Relaxed surfaces of Cs2Mg2PtSb2TiO12 (P2)

Miller indices refer to the conventional cell with roughly a = 10.1 Å, b = 9.2 Å, c = 10.2 Å, beta = 89.0°. A slab's termination, or an adsorbate's site, needn't be the most stable one. Unless it was free, the lattice is the bulk crystal's, which may come from another functional.

A (201) slab (18 Cs, 18 Mg, 108 O, 9 Pt, 18 Sb and 9 Ti atoms), relaxed in r2SCAN with the first 88 atoms held:
180
Lattice="9.1953 0 0 0 21.9453 0 0 0 31.7165" pbc="T T F"
O 1.671 3.488 12.5
O 7.728 3.52 12.499
O 4.712 3.445 12.573
Cs 5.226 14.658 12.792
Cs 1.551 7.263 13.019
Mg 0.069 10.973 13.048
Sb 3.156 10.973 13.048
Ti 6.199 10.973 13.048
Cs 1.551 14.682 13.077
Cs 5.226 7.287 13.305
O 4.712 18.501 13.524
O 7.728 18.425 13.597
O 1.671 18.458 13.597
Pt 6.241 19.748 13.946
Sb 3.175 19.757 13.921
O 3.01 1.539 14.022
O 6.257 1.475 14.033
Mg 0.121 19.864 13.967
O 0.102 1.528 14.117
O 4.692 10.301 14.139
O 3.099 12.564 14.223
O 6.265 12.559 14.228
O 1.684 10.415 14.295
O 7.661 10.455 14.323
O 0.088 12.595 14.326
O 4.672 20.932 14.426
O 7.776 20.975 14.45
O 1.744 21.001 14.56
Cs 9.044 4.374 14.763
O 0.088 16.236 14.884
O 3.15 16.148 14.969
O 6.292 16.133 14.96
Mg 4.663 0.92 15.125
Sb 7.729 0.84 15.193
Ti 1.63 0.89 15.175
Pt 1.644 17.453 15.349
Mg 4.703 17.453 15.349
Sb 7.761 17.453 15.349
Ti 1.63 12.072 15.523
Sb 7.729 12.121 15.505
Mg 4.663 12.042 15.573
O 3.15 18.759 15.73
O 6.292 18.774 15.738
O 0.088 18.671 15.814
Cs 9.044 8.588 15.935
O 1.744 13.906 16.138
O 7.776 13.931 16.249
O 4.672 13.975 16.273
O 0.088 0.367 16.372
O 1.684 2.546 16.403
O 7.661 2.506 16.375
O 3.099 0.397 16.475
O 6.265 0.402 16.47
O 4.692 2.66 16.559
O 0.102 11.433 16.581
O 3.01 11.423 16.676
O 6.257 11.486 16.665
Mg 0.121 15.043 16.731
Sb 3.175 15.149 16.777
Pt 6.241 15.159 16.752
O 1.671 16.449 17.101
O 7.728 16.481 17.101
O 4.712 16.406 17.175
Cs 5.226 5.674 17.394
Cs 1.551 20.225 17.621
Mg 0.069 1.989 17.65
Sb 3.156 1.989 17.65
Ti 6.199 1.989 17.65
Cs 1.551 5.698 17.679
Cs 5.226 20.249 17.906
O 4.712 9.517 18.125
O 7.728 9.442 18.199
O 1.671 9.474 18.199
Sb 3.175 10.774 18.523
Pt 6.241 10.764 18.548
Mg 0.121 10.88 18.569
O 6.257 14.437 18.635
O 3.01 14.5 18.624
O 4.692 1.317 18.741
O 0.102 14.49 18.719
O 3.099 3.581 18.825
O 6.265 3.576 18.83
O 1.684 1.432 18.897
O 7.661 1.472 18.925
O 0.088 3.611 18.928
O 4.672 11.948 19.027
O 7.776 11.992 19.051
O 1.744 12.017 19.162
Cs 1.236 1.657 8.231
Cs 5.142 1.341 8.392
Cs 7.703 12.769 8.873
O 1.721 5.538 9.002
O 7.745 5.496 9.018
O 4.67 5.601 8.958
Pt 6.245 6.798 9.448
Mg 0.129 6.85 9.541
O 0.096 10.508 9.544
O 6.39 10.491 9.475
O 3.04 10.589 9.453
Sb 3.18 6.809 9.565
O 7.757 8.026 9.648
O 4.712 8.04 9.729
O 6.355 21.157 9.681
O 3.011 21.337 9.677
O 0.124 21.412 9.742
O 1.741 8.05 9.77
O 6.304 3.131 10.323
O 0.141 3.231 10.279
O 3.139 3.142 10.359
Ti 1.726 10.131 10.448
Mg 4.707 10.088 10.476
Mg 4.7 4.401 10.712
Sb 7.794 4.414 10.695
Sb 7.759 9.852 10.657
Pt 1.661 4.457 10.751
Ti 1.72 21.236 10.861
Mg 4.67 21.036 10.998
Sb 7.762 21.164 10.973
O 6.268 5.723 11.1
O 0.085 5.656 11.233
O 3.189 5.748 11.233
Cs 9.15 17.532 11.372
O 1.722 0.998 11.575
O 4.673 1.02 11.634
O 7.798 1.031 11.615
O 0.011 9.252 11.835
O 7.647 11.537 11.812
O 1.689 11.564 11.821
O 6.277 9.349 11.926
O 3.122 9.374 11.87
O 0.053 20.299 11.944
O 4.698 11.671 11.955
O 3.017 20.344 12.035
O 6.27 20.438 12.076
Mg 0.128 2.104 12.204
Sb 3.185 2.191 12.21
Pt 6.242 2.199 12.159
O 3.197 7.189 19.45
O 0.076 7.29 19.451
Cs 9.182 17.405 19.544
O 6.273 7.214 19.599
Mg 4.647 13.803 19.654
Sb 7.738 13.833 19.8
Ti 1.615 13.87 19.809
Pt 1.663 8.488 19.937
Mg 4.704 8.557 19.966
Sb 7.802 8.551 19.999
Sb 7.779 3.062 20.098
Ti 1.722 2.832 20.28
Mg 4.726 2.859 20.252
O 3.141 9.779 20.346
O 0.153 9.712 20.428
O 6.304 9.815 20.364
O 1.746 4.907 20.926
O 7.684 15.454 20.945
O 4.719 4.913 20.97
O 0.073 13.285 20.988
O 3.153 13.33 21.039
O 6.206 13.371 21.03
O 1.691 15.428 20.996
O 7.769 4.928 21.051
Sb 3.187 6.147 21.127
Mg 0.137 6.115 21.154
Pt 6.254 6.155 21.235
O 3.058 2.395 21.264
O 0.111 2.485 21.255
O 6.399 2.483 21.296
O 4.611 15.939 21.631
O 1.731 7.409 21.691
O 4.683 7.353 21.725
O 7.745 7.454 21.671
Mg 0.038 14.848 22.326
Sb 3.174 14.82 22.303
Ti 6.192 14.8 22.317
Cs 5.175 11.226 22.646
Cs 1.311 11.274 22.58
Cs 7.767 1.095 23.175
O 4.707 14.034 23.298
O 7.53 14.781 23.419
O 1.719 14.603 23.489

A (11-1) slab (12 Cs, 12 Mg, 72 O, 6 Pt, 12 Sb and 6 Ti atoms), relaxed in r2SCAN with the first 44 atoms held:
120
Lattice="13.6045 0 0 -5.7286 12.3944 0 0 0 27.3052" pbc="T T F"
O 2.296 2.095 11.754
Mg 7.781 10.59 11.906
O 5.951 11.553 11.86
O -4.628 12.268 12.021
Mg 8.779 1.124 12.051
O -4.079 9.313 12.139
Cs 5.053 5.291 12.174
O 5.442 2.493 12.311
O 6.903 8.609 12.281
O 4.02 0.139 12.394
Sb 8.602 7.556 12.412
O 7.724 5.77 12.646
O 10.244 6.413 12.633
Ti 0.597 1.63 12.745
Pt 9.351 4.591 12.847
O 8.278 2.884 12.886
O 11.082 3.546 12.929
O 6.938 0.587 13.033
Mg 3.648 2.004 13.313
O 0.34 3.44 13.608
Cs 1.553 10.316 13.599
O 9.811 0.467 13.703
O 12.679 1.052 13.745
Cs -0.742 6.568 13.697
Sb 5.779 11.871 13.829
Sb 6.684 2.348 13.929
O 7.395 10.68 13.994
O 4.864 10.035 14.071
O 3.237 3.879 14.201
Cs -3.188 10.923 14.188
Pt 6.521 8.878 14.256
O 1.876 1.517 14.36
O 8.244 7.81 14.367
O 5.612 7.099 14.55
Mg 12.127 2.881 14.57
O 6.151 4.164 14.644
O 9.013 4.87 14.828
Mg 7.321 5.857 14.781
O 4.974 1.93 14.894
Sb 1.562 3.33 15.161
O 7.684 1.809 15.523
O -1.802 4.794 15.507
O 10.473 2.491 15.644
Pt 9.421 0.77 15.665
Cs 1.986 9.764 6.762
Cs 5.861 2.501 8.163
O 0.868 11.922 8.204
O -3.135 8.866 8.289
O -0.367 9.445 8.283
Sb 7.322 10.978 8.496
O 0.658 3.767 8.558
O -2.378 6.131 8.566
O 0.119 6.675 8.595
Sb -1.424 7.921 8.644
O 3.712 12.208 8.719
Pt -0.797 4.906 8.853
O 11.835 3.164 9.085
O 12.395 0.329 9.191
O 1.582 0.786 9.246
Mg 0.004 1.939 9.287
Mg -0.747 11.148 9.271
O 5.637 10.401 9.354
Sb 2.049 12.102 9.691
O 4.434 0.796 9.966
O 8.297 10.252 10.013
Ti 5.09 12.093 10.138
Pt -3.612 9.193 10.204
O -2.549 10.896 10.171
O 7.297 1.396 10.445
O 8.963 7.463 10.432
Mg 10.535 6.179 10.516
O -1.969 8.059 10.534
O -1.31 5.084 10.727
Sb 2.628 0.361 10.764
O 0.565 11.344 10.831
O 10.419 1.484 10.898
O 9.716 4.341 10.903
Sb 11.374 3.16 11.008
O 3.305 11.598 11.129
Cs 1.609 4.774 11.226
O -0.422 2.372 11.263
Cs 4.294 8.864 11.316
Ti 5.614 0.708 11.566
O 5.393 12.091 15.81
Ti 4.646 3.631 15.896
O 1.014 5.198 15.917
O 2.699 11.405 15.974
Mg 4.514 10.28 16.124
O -0.058 2.813 16.194
O 6.11 9.012 16.237
Sb 10.154 4.273 16.316
O 3.469 8.5 16.378
O 4.163 5.559 16.472
Sb 5.14 7.209 16.493
O 2.883 3.242 16.676
Cs -0.017 8.357 16.798
O 6.889 6.39 16.927
O 9.752 6.12 17.066
Ti -0.415 4.665 17.247
O 5.57 3.148 17.327
Mg 7.302 2.207 17.413
Mg 2.372 5.246 17.441
O 8.503 3.873 17.502
O 9.123 0.964 17.65
Sb 2.389 11.651 17.922
O 11.276 4.006 17.955
Ti 8.235 5.649 17.975
O -0.993 6.255 18.027
Cs 12.129 1.25 18.15
O 4.056 10.536 18.207
O 6.651 0.385 18.313
Pt 3.107 8.663 18.287
O 0.834 4.269 18.425
O 2.121 7.053 18.412
O 4.793 7.626 18.389
O 1.555 9.929 18.412
Cs 3.827 1.231 18.454
Mg 10.882 5.816 18.726
Cs 7.107 9.12 19.006
O 8.964 6.156 19.498

A (210) slab (18 Cs, 18 Mg, 108 O, 9 Pt, 18 Sb and 9 Ti atoms), relaxed in r2SCAN with the first 86 atoms held:
180
Lattice="10.0938 0 0 -0.6557 20.9359 0 0 0 31.4064" pbc="T T F"
Sb 4.391 19.676 12.52
Cs 6.369 6.288 12.584
O 3.394 17.933 12.651
O 3.354 1.994 13.036
Mg 9.566 15.87 13.032
Mg 2.271 0.169 13.148
O 0.553 14.036 13.13
O 8.564 1.969 13.235
Mg -0.328 10.529 13.239
O 8.574 17.614 13.162
O 0.847 19.305 13.235
O 0.925 3.394 13.266
O 0.714 8.691 13.262
O 8.702 12.356 13.259
Mg 7.822 0.043 13.378
Mg -0.128 5.179 13.442
O 8.892 7.046 13.363
O 6.055 19.114 13.485
O 6.036 3.214 13.891
Pt 5.047 1.445 13.991
O 3.52 20.55 14.099
O 3.283 4.687 14.449
Cs 3.111 9.626 14.435
Cs 3.069 15.753 14.428
Sb 2.345 2.895 14.53
Sb -0.426 18.553 14.518
O 0.546 16.819 14.641
Sb -0.328 13.24 14.714
O 8.565 20.238 14.702
O 1.53 1.094 14.843
O 8.564 4.469 14.767
O 0.864 6.236 14.835
O 0.736 11.539 14.762
Sb 7.748 2.684 14.917
Sb -0.23 7.885 14.886
O 8.905 9.648 14.897
O 8.671 14.907 14.864
O 6.74 0.941 14.972
O 6.044 5.98 15.38
O 4.058 2.321 15.531
Mg 5.047 4.131 15.453
Cs 6.478 11.01 15.455
O 3.383 7.322 15.918
Ti 0.178 0.333 16.004
O 9.168 1.895 16.022
Pt 2.365 5.579 16.01
O 0.767 14.272 16.032
O 0.533 19.52 15.993
O 1.53 3.739 16.109
O 8.724 17.627 16.078
O 8.592 7.216 16.215
O 0.873 8.955 16.201
O 8.885 12.343 16.243
Ti -0.328 15.914 16.168
Cs 6.327 19.121 16.225
Pt 7.729 5.386 16.366
Ti -0.178 10.608 16.36
O 6.811 3.591 16.465
O 5.918 8.617 16.791
Cs 2.96 20.728 16.833
Sb 5.047 6.817 16.914
O 4.049 5.074 17.046
Cs 6.369 14.365 16.979
Mg 0.128 3.012 17.426
O 3.354 10.071 17.431
O 1.209 1.178 17.524
Mg 2.271 8.246 17.543
O 9.23 4.756 17.556
O 1.502 6.446 17.629
O 8.564 10.046 17.629
Mg -0.328 18.606 17.633
O 0.925 11.471 17.661
O 0.714 16.769 17.656
O 8.702 20.434 17.653
Mg 7.822 8.121 17.773
Mg -0.128 13.257 17.836
O 8.892 15.123 17.757
O 6.711 6.255 17.879
O 6.036 11.291 18.285
Pt 5.047 9.522 18.386
O 4.176 7.692 18.493
Cs 3.725 2.894 18.822
O 3.283 12.765 18.844
Cs 3.111 17.704 18.83
Sb 0.23 5.694 18.913
Sb 2.345 10.972 18.924
Cs 5.769 18.664 8.11
O 2.622 14.734 8.666
O 9.014 4.309 8.801
O 0.842 11.173 8.757
O 0.172 16.357 8.835
O 0.643 0.799 8.916
Mg 1.782 12.853 9.022
O 8.248 19.566 9.023
Mg 9.797 2.492 9.069
Mg 9.267 17.895 9.398
O 3.664 12.453 9.497
O 5.383 15.991 9.594
Cs 6.277 10.896 9.747
Pt 4.285 14.243 9.686
Cs 3.074 1.63 9.888
Sb 1.538 15.796 9.997
O 2.602 17.57 10.041
Sb 0.061 10.476 10.315
Sb 9.132 20.725 10.293
Sb 9.655 5.094 10.416
O 8.826 12.046 10.363
O 0.833 13.949 10.443
O 7.777 17.131 10.43
O 8.789 1.551 10.515
O 0.736 3.441 10.503
O 8.723 6.809 10.5
O 0.949 8.756 10.459
O 0.248 19.111 10.474
O 5.958 13.718 10.688
Cs 6.406 2.931 10.887
Sb 6.859 15.448 10.854
Mg 4.308 17.041 11.038
O 5.385 18.816 10.993
O 3.357 15.244 11.086
O 8.842 9.545 11.466
O 2.733 20.192 11.529
O 0.795 6.097 11.604
Ti 9.58 13.153 11.607
Pt 1.71 18.449 11.614
Ti -0.136 7.788 11.696
O 8.453 14.732 11.664
O 0.864 16.606 11.698
O 0.79 0.831 11.813
O 0.792 11.47 11.802
O 7.936 20.021 11.8
O 8.791 4.243 11.91
Ti 9.938 2.43 12.001
Pt 7.04 18.232 12.003
O 6.004 16.456 12.278
O 5.926 0.537 12.409
Cs 3.173 12.677 12.452
O 1.18 3.916 18.986
Sb 0.306 0.304 19.124
O 9.201 2.038 19.087
O 9.164 7.293 19.164
O 1.552 9.184 19.189
O 0.915 14.319 19.227
O 8.692 17.663 19.187
O 0.75 19.613 19.204
Sb 7.718 10.711 19.292
O 8.69 12.44 19.285
Sb -0.206 15.944 19.265
O 6.705 8.987 19.362
O 6.045 14.06 19.715
O 4.039 10.399 19.948
Mg 5.078 12.2 19.867
Ti 0.113 3.005 20.207
O 1.167 6.686 20.389
Ti 0.362 8.434 20.392
O 9.052 9.818 20.384
Pt 2.434 13.737 20.404
O 1.227 1.539 20.521
O 1.599 11.842 20.535
O 3.372 15.453 20.462
O 0.746 17.131 20.507
O 8.749 20.327 20.547
O 9.413 4.608 20.587
Ti 9.498 18.525 20.609
Cs 7.048 6.159 20.692
O 8.698 15.213 20.655
Pt 7.791 13.394 20.812
O 6.807 11.636 20.856
Sb 5.147 14.948 21.184
Cs 3.618 7.712 21.266
Mg -0.044 11.163 21.377
O 5.728 16.756 21.381
O 4.082 13.239 21.491
Cs 6.246 19.661 21.702
Mg 7.642 16.299 21.845
O 0.926 9.249 21.872
O 9.171 12.733 22.013
O 8.529 18.004 22.016
O 6.744 14.438 22.27
Cs 3.163 11.104 23.024

A (212) slab (24 Cs, 24 Mg, 144 O, 12 Pt, 24 Sb and 12 Ti atoms), relaxed in r2SCAN with the first 145 atoms held:
240
Lattice="13.7542 0 0 6.8278 19.8021 0 0 0 33.1692" pbc="T T F"
O 6.334 16.208 12.498
Mg 8.39 16.204 12.483
O 17.495 16.232 12.546
Pt 8.598 7.932 12.659
O 5.03 11.173 12.784
O 1.458 1.198 12.933
Pt 10.291 2.888 12.895
O 5.307 4.452 12.901
O 3.146 6.183 12.862
Cs 13.781 6.762 12.854
O 8.604 14.207 13.027
O 10.303 19.229 12.993
Pt 18.812 17.645 13.131
O 7.273 9.335 13.287
O 9.961 9.271 13.316
O 8.933 4.316 13.381
Sb 5.319 9.256 13.358
Sb 3.414 4.292 13.456
O 11.649 4.258 13.527
Sb 8.337 19.086 13.536
O 17.449 19.068 13.577
O 20.137 19.094 13.641
Mg 8.482 10.795 13.781
O 5.052 13.908 13.776
O 3.353 8.986 13.85
Cs 6.919 2.352 13.988
O 1.521 4.026 13.968
Mg 10.291 5.729 14.03
O 5.304 7.395 14.069
O 3.522 2.421 14.174
O 8.547 17.234 14.202
Mg 12.1 0.691 14.289
O 8.917 7.233 14.549
Ti 5.278 12.143 14.475
O 7.212 12.236 14.549
O 9.931 12.19 14.469
Ti 3.414 7.119 14.584
Ti 1.55 2.147 14.714
O 13.37 2.265 14.725
O 11.665 7.177 14.688
O 10.651 2.176 14.751
Sb 8.597 13.635 14.907
O 18.862 16.912 15.009
O 15.278 6.964 15.148
O 5.37 10.228 15.113
Cs 13.663 11.792 15.143
O 17.06 11.97 15.056
O 3.682 5.254 15.189
Sb 10.291 8.569 15.163
O 1.798 0.279 15.273
Sb 11.984 3.526 15.429
Mg 5.266 14.981 15.546
O 7.322 14.994 15.538
O 9.915 15.045 15.519
Cs 11.523 19.718 15.497
Cs 6.801 5.668 15.593
O 11.594 9.994 15.699
Mg 17.168 9.966 15.721
O 8.988 9.971 15.756
Cs 15.887 19.605 15.781
O 13.26 4.946 15.907
Mg 15.316 4.942 15.892
O 10.667 4.969 15.956
Pt 8.598 16.472 16.069
O 18.784 19.713 16.193
O 15.212 9.738 16.343
Pt 10.291 11.428 16.305
O 5.307 12.992 16.31
O 16.9 14.723 16.272
Cs 13.781 15.302 16.263
O 1.776 2.945 16.437
O 3.475 7.967 16.403
Pt 11.984 6.383 16.54
O 9.961 17.811 16.726
O 7.273 17.874 16.697
O 8.933 12.856 16.791
Sb 19.073 17.796 16.768
Sb 15.263 7.824 16.945
O 11.649 12.798 16.936
Sb 17.168 12.832 16.865
O 10.621 7.806 16.986
O 13.309 7.832 17.051
O 11.978 2.646 17.186
Mg 8.482 19.335 17.191
O 17.107 17.526 17.26
Cs 6.919 10.892 17.397
O 15.275 12.566 17.378
Mg 10.291 14.269 17.439
O 19.058 15.935 17.478
O 15.474 5.972 17.612
O 17.276 10.961 17.584
Mg 12.1 9.231 17.698
O 3.103 0.927 17.879
Ti 12.204 0.881 17.885
O 0.384 0.974 17.958
Ti 17.168 15.659 17.994
O 8.917 15.773 17.959
Ti 15.304 10.687 18.124
O 13.37 10.805 18.135
O 11.665 15.717 18.098
O 10.651 10.716 18.16
Sb 1.77 2.373 18.317
O 12.035 5.65 18.418
O 10.232 0.708 18.465
O 19.124 18.768 18.523
Cs 6.835 0.529 18.553
O 17.436 13.794 18.598
O 15.278 15.504 18.558
Sb 10.291 17.109 18.573
O 15.552 8.818 18.682
Sb 11.984 12.065 18.838
O 14.248 3.732 18.948
O 3.087 3.782 18.929
Cs 4.695 8.456 18.907
Mg 12.192 3.719 18.956
Cs 6.801 14.208 19.003
O 11.594 18.534 19.108
Mg 17.168 18.505 19.13
Cs 9.059 8.343 19.19
O 8.988 18.511 19.166
O 13.26 13.486 19.317
Mg 15.316 13.482 19.302
O 10.667 13.509 19.365
Pt 15.524 5.21 19.478
O 11.956 8.451 19.603
Pt 3.463 0.166 19.714
O 12.234 1.73 19.72
O 10.072 3.461 19.681
Cs 6.953 4.039 19.673
O 15.53 11.485 19.846
O 17.229 16.507 19.812
O 15.212 18.277 19.752
Pt 11.984 14.923 19.95
O 3.133 6.549 20.135
O 14.199 6.612 20.106
O 2.106 1.594 20.2
Sb 12.245 6.533 20.177
O 4.821 1.536 20.346
Sb 10.34 1.569 20.275
O 10.621 16.346 20.396
Sb 15.263 16.363 20.355
O 13.309 16.372 20.46
Mg 15.408 8.073 20.6
O 11.978 11.186 20.595
O 10.279 6.264 20.669
Cs 3.024 1.761 7.655
O 11.811 19.68 8.33
O 13.947 18.123 8.496
Mg 11.919 17.767 8.901
O 16.662 17.678 8.971
O 11.891 15.762 9.279
Cs 6.812 17.496 9.292
O 5.039 2.569 9.428
Pt 15.296 18.905 9.381
O 9.896 17.486 9.487
O 7.296 0.717 9.786
O 9.862 0.553 9.904
Sb 5.323 0.702 10.065
Cs 5.791 10.849 10.085
Sb 10.221 15.585 10.179
O 18.042 15.032 10.338
O 4.984 5.372 10.371
O 3.291 0.431 10.485
Mg 8.464 2.108 10.516
O 10.152 13.644 10.537
O 8.316 15.364 10.516
Mg 17.243 16.846 10.649
O 12.112 18.597 10.787
O 7.265 3.738 10.925
Ti 5.105 3.763 10.92
O 9.889 3.657 11.017
Ti 10.179 18.471 11.189
O 6.466 13.517 11.288
O 15.752 18.429 11.251
O 18.527 18.404 11.272
Cs 13.821 3.125 11.393
Ti 8.362 13.377 11.409
Sb 8.531 5.019 11.6
O 5.189 8.494 11.601
Cs 11.397 11.343 11.627
Sb 10.351 0.012 11.745
O 3.262 3.428 11.651
O 5.416 1.564 11.811
O 8.587 11.685 11.803
Cs 13.53 16.374 11.827
O 8.316 18.202 11.76
O 7.332 6.562 11.918
O 10.489 16.472 11.877
Mg 5.111 6.539 12.014
O 9.881 6.492 12.033
Sb 5.153 14.749 12.006
Mg 3.427 1.459 12.314
O 11.593 1.478 12.305
O 9.011 1.405 12.355
O 8.466 1.35 20.831
Mg 3.386 2.994 20.852
O 12.238 4.656 20.852
Mg 12.111 17.83 20.95
O 15.407 14.562 21.048
Cs 6.714 18.949 20.976
O 17.351 19.525 21.005
Ti 12.136 9.448 21.242
O 16.78 9.482 21.174
Ti 10.391 4.361 21.346
O 2.11 4.542 21.386
O 4.837 4.348 21.492
O 10.709 19.273 21.627
O 14.059 9.544 21.689
O 8.462 4.361 21.815
Sb 15.513 10.937 21.832
O 13.341 19.241 21.768
Ti 15.531 19.157 21.766
O 12.373 7.424 21.927
O 10.621 2.582 22.035
Sb 3.506 5.887 21.958
O 5.019 7.187 21.972
Sb 5.267 0.85 22.115
O 15.518 17.297 22.127
O 10.644 9.256 22.264
Cs 13.689 2.807 22.425
Mg 10.43 7.226 22.484
O 16.171 7.454 22.563
O 3.957 2.223 22.833
Pt 3.943 8.772 22.821
Mg 8.657 2.112 22.887
O 6.505 2.193 22.892
O 10.441 5.354 23.213
O 8.806 0.186 23.271
Pt 5.241 3.712 23.271
O 8.338 7.034 23.474
Mg 6.292 7.105 23.461
Sb 8.527 5.053 23.607
O 16.587 10.205 23.574
Cs 16.278 14.979 23.57
O 3.87 5.101 23.715
Cs 8.272 10.111 23.689
O 6.505 5.177 23.824
O 5.474 8.894 23.931
Cs 14.068 8.032 24.302
O 8.661 3.414 24.486

A (101) slab (24 Cs, 24 Mg, 144 O, 12 Pt, 24 Sb and 12 Ti atoms), relaxed in r2SCAN with the first 90 atoms held:
240
Lattice="13.7542 0 0 0 18.3906 0 0 0 31.0647" pbc="T T F"
O 12.23 2.931 12.877
O 12.234 6.097 12.87
O 12.23 12.126 12.877
O 12.234 15.292 12.87
O 12.296 9.107 12.957
O 12.296 18.302 12.957
O 10.072 4.503 13.548
Cs 6.835 7.644 13.509
O 10.072 13.699 13.548
Cs 6.835 16.839 13.509
O 10.279 1.534 13.67
O 10.232 7.511 13.657
O 10.279 10.729 13.67
O 10.232 16.706 13.657
Cs 6.953 3.969 13.77
Cs 6.953 13.164 13.77
Sb 12.245 1.466 14.227
O 0.384 7.452 14.226
Sb 12.245 10.661 14.227
O 0.384 16.647 14.226
O 0.445 1.419 14.322
O 3.133 1.467 14.271
O 0.494 4.523 14.33
Mg 12.192 4.533 14.317
O 3.103 7.525 14.283
Ti 12.204 7.565 14.26
O 0.445 10.614 14.322
O 3.133 10.663 14.271
O 0.494 13.719 14.33
Mg 12.192 13.728 14.317
O 3.103 16.72 14.283
Ti 12.204 16.76 14.26
Pt 1.77 2.954 14.385
O 3.087 4.484 14.366
Sb 1.77 6.02 14.412
Mg 1.654 9.075 14.404
Pt 1.77 12.149 14.385
O 3.087 13.679 14.366
Sb 1.77 15.215 14.412
Mg 1.654 18.27 14.404
O 12.035 2.939 15.532
O 11.956 9.093 15.471
O 12.035 12.134 15.532
O 11.956 18.289 15.471
O 11.978 6.185 15.564
O 11.978 15.381 15.564
Cs 9.059 0.152 15.814
Cs 9.059 9.347 15.814
Cs 4.695 0.152 16.119
Cs 4.695 9.347 16.119
O 1.719 2.939 16.401
O 1.776 6.185 16.37
O 1.719 12.134 16.401
O 1.776 15.381 16.37
O 1.798 9.093 16.462
O 1.798 18.289 16.462
Pt 11.984 2.954 17.548
Sb 11.984 6.02 17.522
Mg 12.1 9.075 17.529
Pt 11.984 12.149 17.548
Sb 11.984 15.215 17.522
Mg 12.1 18.27 17.529
O 13.309 1.419 17.612
Mg 1.562 4.533 17.616
O 10.667 4.484 17.567
O 13.26 4.523 17.604
O 13.309 10.614 17.612
Mg 1.562 13.728 17.616
O 10.667 13.679 17.567
O 13.26 13.719 17.604
Sb 1.509 1.466 17.707
O 10.621 1.467 17.662
O 10.651 7.525 17.651
O 13.37 7.452 17.707
Ti 1.55 7.565 17.674
Sb 1.509 10.661 17.707
O 10.621 10.663 17.662
O 13.37 16.647 17.707
O 10.651 16.72 17.651
Ti 1.55 16.76 17.674
Cs 6.801 3.969 18.163
Cs 6.801 13.164 18.163
O 3.475 1.534 18.264
O 3.522 7.511 18.277
O 3.475 10.729 18.264
O 3.522 16.706 18.277
O 3.682 4.503 18.385
Cs 6.919 7.644 18.424
O 3.682 13.699 18.385
Cs 6.919 16.839 18.424
Cs 7.101 16.589 6.988
Cs 7.266 7.343 7.053
Cs 10.889 1.683 8.076
O 5.022 15.35 8.165
O 5.336 5.028 8.304
O 5.337 3.66 8.393
Cs 11.159 12.27 8.401
O 8.74 6.155 9.048
O 8.649 2.822 9.123
O 8.677 9.041 9.098
O 8.645 12.043 9.101
O 8.695 15.358 9.059
O 8.686 18.276 9.143
O 6.463 7.448 10.048
Sb 5.105 15.259 10.035
O 6.44 10.605 10.123
O 6.402 1.459 10.191
Mg 8.553 4.491 10.24
Ti 8.692 7.484 10.188
O 6.397 13.69 10.217
O 6.499 16.695 10.248
Ti 8.547 16.67 10.199
O 3.78 1.517 10.282
Pt 5.156 3.041 10.296
Sb 5.209 5.991 10.326
O 3.851 7.479 10.292
O 3.818 10.638 10.337
Sb 8.456 10.605 10.348
Pt 5.18 12.162 10.343
O 3.84 13.635 10.29
Mg 8.434 13.695 10.261
O 3.778 16.771 10.312
Sb 8.399 1.423 10.421
O 3.835 4.521 10.385
Mg 5.257 9.065 10.402
Mg 5.231 18.275 10.386
O 6.473 4.51 10.62
Cs 13.635 8.011 10.749
Cs 13.713 17.225 10.784
O 10.444 1.535 10.924
Cs 13.729 4.196 10.876
O 10.506 7.488 10.94
O 10.452 10.744 10.909
O 10.449 16.684 10.944
O 10.594 4.489 11.028
Cs 0.042 13.466 10.964
O 10.606 13.669 11.013
O 8.437 6.112 11.741
O 8.361 9.135 11.665
O 8.343 18.362 11.733
O 8.452 2.876 11.821
O 8.434 12.059 11.791
O 8.421 15.244 11.758
O 4.777 12.063 12.237
O 4.808 15.259 12.153
Sb 3.384 1.409 12.261
O 4.812 2.816 12.259
Ti 10.327 2.952 12.267
Sb 10.323 6.019 12.309
O 4.826 6.068 12.312
Pt 3.432 7.535 12.305
O 2.099 9.059 12.28
Mg 10.338 9.124 12.26
Sb 3.354 10.585 12.27
Ti 10.305 12.159 12.281
Mg 3.443 13.733 12.295
Sb 10.316 15.225 12.291
Pt 3.439 16.74 12.284
O 2.114 18.284 12.291
Mg 10.329 18.306 12.261
O 2.064 2.916 12.38
Mg 3.446 4.482 12.372
O 2.091 6.043 12.379
O 4.726 9.111 12.38
O 2.064 12.103 12.381
O 2.076 15.249 12.37
O 4.722 18.31 12.358
O 1.528 2.956 19.038
O 1.45 9.118 18.972
O 1.443 18.312 18.968
O 1.524 6.124 19.115
O 1.528 12.127 19.062
O 1.523 15.307 19.095
Sb 10.321 1.439 19.648
O 8.966 2.917 19.645
O 11.69 2.895 19.592
Mg 10.337 4.469 19.613
Sb 3.424 6.014 19.612
O 8.857 5.994 19.616
O 11.622 6.062 19.575
Pt 10.266 7.542 19.616
O 8.963 9.115 19.574
Mg 3.352 9.154 19.63
Sb 10.317 10.626 19.649
O 8.956 12.103 19.64
O 11.687 12.082 19.594
Ti 3.399 12.153 19.624
Mg 10.347 13.664 19.61
Sb 3.411 15.219 19.64
O 8.886 15.195 19.592
O 11.633 15.258 19.571
Pt 10.283 16.742 19.614
O 8.973 18.313 19.581
Ti 3.4 2.872 19.672
O 11.564 9.053 19.677
Mg 3.327 18.34 19.667
O 11.574 18.26 19.676
O 5.308 2.849 20.235
O 5.394 9.14 20.215
O 5.316 12.066 20.184
O 5.368 6.137 20.261
O 5.344 0.044 20.395
O 5.304 15.241 20.367
O 3.165 13.689 20.903
O 3.173 1.556 20.965
O 3.291 4.538 20.965
O 3.366 7.504 21.004
O 3.332 10.71 20.986
O 3.314 16.704 20.993
Cs 0.092 4.041 21.187
Cs 0.054 7.999 21.194
Cs 0.088 13.254 21.221
Cs 0.058 17.201 21.202
Mg 5.313 4.475 21.278
Ti 5.199 7.853 21.434
Sb 8.486 6.005 21.545
Sb 8.505 15.208 21.519
Ti 5.185 16.981 21.503
O 9.887 1.465 21.614
O 9.795 7.495 21.644
Mg 8.463 9.108 21.591
O 9.844 10.657 21.607
Mg 5.196 13.592 21.552
O 9.838 16.676 21.647
Mg 8.504 18.289 21.608
Pt 8.503 2.935 21.738
O 9.784 4.53 21.728
Sb 5.194 10.771 21.744
Pt 8.479 12.162 21.694
O 9.799 13.705 21.703
O 7.211 16.642 21.741
O 7.172 7.428 21.819
Sb 5.166 1.502 21.885
O 7.203 4.527 21.932
O 7.206 10.601 21.855
O 7.238 13.754 21.869
O 7.282 1.387 21.981
O 5.017 9.075 22.772
O 5.024 12.209 22.924
O 4.985 17.925 22.943
